Relaxed crystal structures

Li2SnSe3 (Cc), relaxed in r2SCANh:
{"group": "Cc", "cell": {"a": 12.59, "b": 7.262, "c": 7.835, "beta": 120.83}, "sites": [["Li", "4a", 0, 0.0647, 0], ["Li", "4a", 0.1745, 0.412, 0.5259], ["Sn", "4a", 0.317, 0.0845, -0.0071], ["Se", "4a", 0.1251, 0.0964, 0.3757], ["Se", "4a", 0.2927, 0.414, 0.8977], ["Se", "4a", 0.4556, 0.0785, 0.3807]]}

LiInSe2 (Pna21), relaxed in r2SCANh:
{"group": "Pna2_1", "cell": {"a": 7.246, "b": 8.474, "c": 6.85}, "sites": [["Li", "4a", 0.0871, 0.6235, 0], ["In", "4a", 0.0792, 0.1257, 0.0017], ["Se", "4a", 0.0797, 0.129, 0.3807], ["Se", "4a", 0.0841, 0.6226, 0.3743]]}

Li3SbSe4 (Pmn21), relaxed in r2SCANh:
{"group": "Pmn2_1", "cell": {"a": 8.371, "b": 7.175, "c": 6.768}, "sites": [["Li", "4b", 0.2449, 0.3234, 0], ["Li", "2a", 0, 0.1515, 0.4919], ["Sb", "2a", 0, 0.8267, 0.0012], ["Se", "2a", 0, 0.8156, 0.3682], ["Se", "2a", 0, 0.151, 0.8752], ["Se", "4b", 0.2578, 0.3364, 0.3793]]}

Li4SnSe4 (Pmn21), no spin, relaxed in r2SCANh:
{"group": "Pmn2_1", "cell": {"a": 8.184, "b": 7.401, "c": 6.675}, "sites": [["Li", "4b", 0.2246, 0.2993, 0], ["Li", "2a", 0, 0.1364, 0.4646], ["Li", "2a", 0, 0.5037, 0.6309], ["Sn", "2a", 0, 0.8123, 0.0104], ["Se", "2a", 0, 0.8106, 0.3869], ["Se", "2a", 0, 0.1234, 0.856], ["Se", "4b", 0.2542, 0.3611, 0.3773]]}
